Relaxed structures: amorphous Fe68B25Hf7

A learned potential made each cell by melting and quenching, and DFT then relaxed it at 0 K.

A cell of the glass, with its volume free (B24Fe66Hf7), relaxed in r2SCAN:
97
Lattice="10.1706 0 0 0 10.1706 0 0 0 10.1706" pbc="T T T"
Fe 8.137 2.33 0.007
Fe 8.748 6.976 0.103
Fe 1.013 1.274 0.28
B 7.196 5.57 0.541
Fe 1.493 7.145 0.456
Hf 1.472 4.119 0.66
Fe 3.97 8.091 0.726
Fe 8.914 4.43 0.78
Fe 6.336 1.268 1.078
Fe 3.904 4.13 1.112
B 10.093 6.014 1.309
Hf 8.845 10.038 1.283
Fe 3.812 0.346 1.447
B 2.911 6.021 1.448
Fe 6.893 8.033 1.354
B 4.697 2.406 1.624
B 5.573 9.571 1.629
Fe 1.476 9.389 1.655
Fe 6.797 3.631 1.95
Fe 9.561 2.459 2.047
Hf 5.244 6.08 2.009
B 1.349 6.134 2.259
B 0.824 1.029 2.379
Fe 2.693 2.255 2.383
Fe 8.122 6.052 2.447
Fe 10.129 7.711 2.651
Fe 2.691 7.623 2.819
B 7.593 1.667 2.972
Fe 0.033 4.775 3.075
B 8.297 8.317 3.209
Fe 4.713 8.679 3.189
Fe 6.962 9.811 3.181
Fe 5.262 1.258 3.268
Fe 2.641 4.899 3.253
Fe 4.633 3.651 3.489
Fe 2.807 0.131 3.652
Fe 9.595 0.117 3.937
B 6.531 2.857 3.878
Fe 6.55 7.474 3.909
Fe 0.948 2.277 4.021
B 1.187 8.801 3.989
Fe 6.62 5.049 4.146
B 2.717 3.166 4.361
Fe 1.25 6.566 4.495
Fe 4.225 6.43 4.597
Hf 8.687 3.348 4.657
Fe 8.673 6.554 4.781
Fe 7.071 1.148 5.1
Fe 3.951 1.722 5.238
Fe 2.861 8.335 5.167
Fe 7.966 8.99 5.31
Fe 5.239 9.664 5.321
Fe 1.379 0.354 5.435
Fe 1.053 4.242 5.426
B 5.405 5.225 5.71
Fe 5.882 3.27 5.794
Fe 3.509 4.37 5.765
Fe 0.211 8.275 5.939
B 3.295 10.128 5.931
B 2.178 2.55 6.048
B 8.745 0.617 6.33
Fe 0.112 2.125 6.485
Fe 7.44 5.013 6.512
Hf 6.179 7.357 6.493
B 5.648 1.425 6.623
Fe 9.983 5.826 6.611
B 0.215 0.006 7.038
B 9.501 3.948 7.057
Hf 2.38 6.483 7.052
Fe 7.919 2.498 7.241
B 8.86 9.218 7.235
Fe 2.252 9.136 7.363
Fe 6.893 10.131 7.38
Fe 4.093 2.797 7.573
Fe 8.516 7.179 7.618
Fe 4.28 0.33 7.704
Fe 4.842 5.183 7.682
B 6.362 3.767 7.859
Fe 1.845 3.892 7.856
Fe 1.738 1.301 8.027
Fe 4.392 8.113 8.248
Fe 9.116 0.812 8.53
Fe 6.065 1.88 8.709
Fe 8.025 4.803 8.758
Fe 10.008 3.054 8.96
Fe 0.216 5.67 9.039
Hf 0.317 8.739 9.012
B 2.584 7.82 9.077
Fe 7.766 8.768 9.113
B 3.594 4.049 9.18
Fe 6.128 6.865 9.389
B 7.333 0.523 9.54
Fe 2.828 9.83 9.617
Fe 3.583 6.029 9.657
Fe 5.495 9.671 9.711
Fe 3.717 2.021 9.881
Fe 5.78 4.148 9.855

A cell of the glass, with its volume free (B26Fe70Hf7), relaxed in r2SCAN:
103
Lattice="10.3417 0 0 0 10.3417 0 0 0 10.3417" pbc="T T T"
B 0.639 1.362 0.33
Fe 7.718 7.828 0.471
Fe 9.629 9.947 0.512
Fe 8.86 2.195 0.586
B 4.252 8.095 0.581
Fe 3.964 10.157 0.595
B 1.372 5.455 0.76
Fe 0.774 3.332 1.023
B 7.672 4.064 0.954
Fe 9.449 5.155 0.956
Fe 2.451 7.322 1.257
Fe 5.42 4.504 1.42
Fe 1.663 9.9 1.395
Fe 4.711 1.908 1.454
Fe 3.023 4.022 1.577
Hf 10.151 7.53 1.741
Fe 5.594 7.084 1.759
B 8.192 9.29 1.804
Fe 2.424 1.704 2.128
Fe 6.81 2.55 2.063
Fe 7.623 5.896 2.234
Fe 5.957 9.476 2.234
B 3.946 8.533 2.261
Fe 0.106 1.336 2.373
Fe 8.093 0.714 2.671
Fe 1.099 5.32 2.79
Hf 9.073 3.482 3.009
B 5.908 1.029 3.123
B 9.531 5.771 3.207
Fe 3.892 0.102 3.255
Fe 2.11 8.514 3.347
Hf 3.79 5.779 3.435
Fe 7.611 8.22 3.426
Fe 9.994 9.53 3.402
Fe 6.434 4.309 3.651
Fe 4.687 2.653 3.828
Fe 1.792 3.316 3.844
B 6.284 6.622 3.764
Fe 1.588 0.669 4.209
Fe 4.79 8.097 4.253
Fe 0.314 7.083 4.382
Fe 7.281 2.08 4.578
Fe 8.194 6.125 4.648
Fe 9.806 1.689 4.819
B 3.388 1.454 5.018
B 2.432 7.509 5.01
Fe 8.286 10.175 5.001
B 8.985 8.221 5.062
B 7.801 4.156 5.284
Fe 9.905 4.567 5.268
Fe 1.743 5.451 5.316
Hf 5.54 0.189 5.534
Fe 5.885 5.526 5.451
Fe 2.975 9.577 5.53
Fe 0.606 9.037 5.613
Fe 3.72 4.004 5.69
Fe 3.931 6.585 6.099
B 4.444 2.143 6.233
Fe 1.214 3.016 6.208
Fe 6.147 3.322 6.222
Hf 6.875 7.863 6.417
Fe 9.671 6.961 6.719
B 9.074 9.091 6.661
Fe 0.249 0.664 6.87
Fe 8.882 2.802 6.894
Fe 2.638 1.228 6.984
Fe 1.88 7.457 7.016
Fe 7.93 5.185 7.165
Fe 4.298 8.561 7.247
Fe 7.845 0.374 7.29
Fe 2.596 5.061 7.514
B 2.168 9.54 7.462
Fe 0.219 4.878 7.598
Fe 5.904 1.685 7.903
B 6.045 9.727 7.901
Fe 3.822 2.932 8.113
B 7.084 3.463 8.054
Hf 5.321 5.267 8.088
Fe 0.235 8.801 8.185
B 3.455 6.833 8.268
Fe 4.13 0.163 8.55
B 7.233 6.872 8.596
Fe 8.148 8.779 8.595
Fe 0.836 2.699 8.703
B 7.816 2.044 8.761
Fe 9.491 0.967 8.957
Fe 9.171 6.351 9.132
Fe 1.512 0.171 9.207
Fe 8.789 3.873 9.257
Fe 1.29 6.643 9.335
Fe 5.602 8.016 9.332
Fe 2.881 8.497 9.344
Fe 2.419 4.348 9.634
B 4.789 1.779 9.725
B 0.341 4.739 9.71
B 9.703 8.126 9.858
Fe 6.392 3.091 9.957
Fe 2.748 1.965 10.133
Hf 6.802 0.314 10.216
B 4.313 3.516 10.233
Fe 6.943 5.646 10.205
B 0.99 8.601 10.249
Fe 3.939 6.049 10.26

A cell of the glass, with its volume free (B24Fe66Hf7), relaxed in r2SCAN:
97
Lattice="10.1556 0 0 0 10.1556 0 0 0 10.1556" pbc="T T T"
B 9.659 2.969 0.005
Fe 9.143 0.75 0.086
Hf 5.987 0.147 0.331
Fe 6.26 5.236 0.298
Fe 8.713 5.165 0.447
Fe 3.573 1.253 0.592
Fe 1.382 2.046 0.818
Hf 1.228 4.7 0.972
Fe 8.23 8.452 0.954
Fe 1.457 9.668 1.007
Fe 0.196 7.319 1.23
Fe 2.615 7.225 1.27
Fe 5.39 2.976 1.367
Fe 3.922 4.991 1.655
Hf 5.416 7.524 1.664
B 3.205 2.937 1.771
Fe 3.552 9.384 1.922
Fe 9.621 2.703 2.079
Fe 7.537 3.898 2.136
Fe 7.653 6.396 2.174
Fe 9.55 9.909 2.216
Fe 7.51 1.418 2.263
B 5.847 5.074 2.397
B 9.122 7.855 2.952
Fe 7.21 9.21 3.007
Fe 1.371 8.374 3.141
Hf 4.762 1.05 3.277
Fe 2 3.54 3.328
Fe 2.273 5.986 3.289
B 3.479 7.771 3.251
Hf 1.587 0.941 3.433
Hf 9.611 5.162 3.419
B 6.403 2.819 3.521
Fe 4.496 3.812 3.633
B 9.261 1.273 3.653
Fe 4.878 6.273 3.865
B 3.139 9.297 4.061
B 0.134 2.77 4.164
Fe 6.851 4.89 4.314
Fe 5.192 8.671 4.296
Fe 8.277 3.003 4.414
Fe 7.628 7.194 4.385
Fe 7.252 0.856 4.588
Fe 9.228 9.309 4.572
Fe 0.23 7.187 4.77
B 7.133 9.041 5.22
Fe 3.446 2.411 5.33
B 1.458 2.704 5.297
Fe 1.568 4.975 5.308
Fe 3.023 7.363 5.327
Fe 1.416 9.323 5.48
Fe 9.82 1.182 5.648
Fe 5.846 2.568 5.563
Fe 3.764 9.996 6.016
B 7.108 6.092 6.076
B 7.97 2.127 6.249
Hf 4.794 5.11 6.17
Fe 9.21 5.696 6.211
Fe 9.972 3.433 6.304
Fe 5.831 7.814 6.515
Fe 8.385 7.86 6.582
Fe 7.851 0.1 6.74
Fe 7.456 4.088 6.697
Fe 1.785 1.248 6.909
B 2.553 5.838 6.936
Fe 1.036 7.297 6.985
Fe 2.564 3.661 7.223
B 0.807 5.043 7.285
B 2.044 9.249 7.461
Fe 4.319 1.929 7.624
Fe 10.01 9.395 7.584
Fe 3.609 7.66 7.728
Fe 5.689 9.952 7.652
Fe 6.666 2.175 7.947
Fe 9.166 1.86 8.066
Fe 7.262 6.139 8.145
B 3.546 5.152 8.208
Fe 9.307 4.443 8.508
Fe 5.299 4.101 8.651
Fe 3.495 9.999 8.749
B 7.618 0.6 8.754
Fe 0.986 3.103 8.752
B 7.301 4.195 8.771
Fe 7.856 8.75 8.843
B 2.595 1.877 8.866
Fe 1.749 5.742 8.904
Fe 9.552 6.959 8.94
Fe 1.135 0.446 9.073
Fe 5.686 7.736 9.074
Fe 1.689 8.126 9.259
B 5.183 2.273 9.579
Fe 3.328 3.594 9.788
Fe 3.988 6.208 9.811
B 9.941 8.932 9.851
Fe 7.529 2.705 10.148
B 7.387 6.939 10.113
B 3.901 8.403 10.084

A cell of the glass, with its volume free (B26Fe70Hf7), relaxed in r2SCAN:
103
Lattice="10.3395 0 0 0 10.3395 0 0 0 10.3395" pbc="T T T"
Fe 3.44 3.286 0.186
Fe 5.612 4.622 0.316
B 3.707 1.229 0.461
Fe 5.24 9.974 0.491
Fe 3.183 5.796 0.575
Fe 1.53 1.262 0.677
Fe 9.53 10.293 0.918
Hf 1.021 3.987 0.998
Fe 7.217 6.541 0.995
B 6.612 3.102 1.193
Fe 9.368 7.875 1.196
B 5.665 8.042 1.151
Fe 3.558 8.061 1.347
Fe 7.529 1.259 1.361
B 5.032 6.352 1.478
Fe 8.554 3.569 1.746
Fe 1.3 8.827 1.77
Fe 7.268 9.208 1.887
Fe 3.282 0.129 2.075
B 3.551 4.31 2.106
Fe 4.905 2.369 2.169
Fe 1.135 6.287 2.239
Fe 9.16 5.712 2.394
Fe 10.051 1.829 2.506
B 1.262 0.468 2.586
Fe 2.454 2.446 2.641
Fe 6.08 4.714 2.674
B 8.07 7.555 2.83
B 6.963 2.71 2.894
Fe 6.011 7.186 3.039
B 2.241 4.487 3.316
Fe 4.951 9.2 3.296
Fe 6.628 0.565 3.509
Fe 0.189 3.88 3.553
Hf 3.532 6.617 3.568
B 1.092 7.765 3.626
Hf 9.665 9.695 3.722
Fe 2.301 9.397 3.889
B 8.152 1.978 3.959
B 7.566 6.259 3.965
Fe 4.12 3.746 4.141
Fe 4.077 1.111 4.241
Fe 8.114 4.243 4.286
Fe 9.487 7.122 4.313
Fe 1.592 1.26 4.525
Fe 1.052 5.79 4.57
Fe 7.301 8.568 4.595
Fe 6.13 2.637 4.842
Fe 5.858 5.392 4.952
Fe 9.879 2.08 5.104
B 3.852 8.967 5.134
Fe 1.849 3.52 5.295
Fe 5.524 10.184 5.59
Fe 8.069 0.477 5.655
B 8.034 2.633 5.744
Fe 5.316 7.601 5.722
Fe 3.365 5.286 5.92
Hf 1.765 7.88 5.94
B 9.989 6.378 6.067
Fe 2.901 0.175 6.185
B 5.114 3.932 6.221
Fe 7.701 6.432 6.22
Fe 9.603 4.248 6.252
Fe 3.789 2.391 6.384
Fe 0.318 0.052 6.481
Fe 9.28 8.407 6.473
Fe 7.104 4.049 6.883
Fe 1.226 5.491 7.102
Fe 7.099 9.136 7.132
Fe 1.29 2.159 7.188
Fe 5.167 5.734 7.383
Hf 6.302 1.454 7.499
B 8.814 0.064 7.593
Fe 9.019 2.184 7.575
B 6.207 7.437 7.891
Hf 4.303 9.049 7.916
B 2.104 0.081 7.957
Fe 9.479 6.22 7.983
B 7.956 7.523 8.106
B 8.596 4.352 8.216
Fe 3.052 6.504 8.155
Fe 1.409 8.602 8.322
Fe 5.092 3.568 8.38
Fe 2.608 4.035 8.391
Fe 3.394 1.477 8.733
Fe 0.181 3.942 8.669
Fe 0.345 0.615 8.922
Fe 7.099 5.711 8.864
Fe 9.377 8.846 8.917
B 4.16 5.124 9.248
B 1.467 2.482 9.374
Fe 7.854 0.461 9.468
Fe 7.47 3.174 9.514
Fe 5.038 7.004 9.734
B 8.598 7.073 9.733
B 3.076 7.786 9.689
Fe 6.942 8.46 9.734
Hf 0.853 6.695 9.879
Fe 2.655 9.76 10.047
Fe 5.534 1.913 10.113
Fe 9.026 5.053 10.242
B 0.594 9.215 10.219
Fe 9.609 2.248 10.29
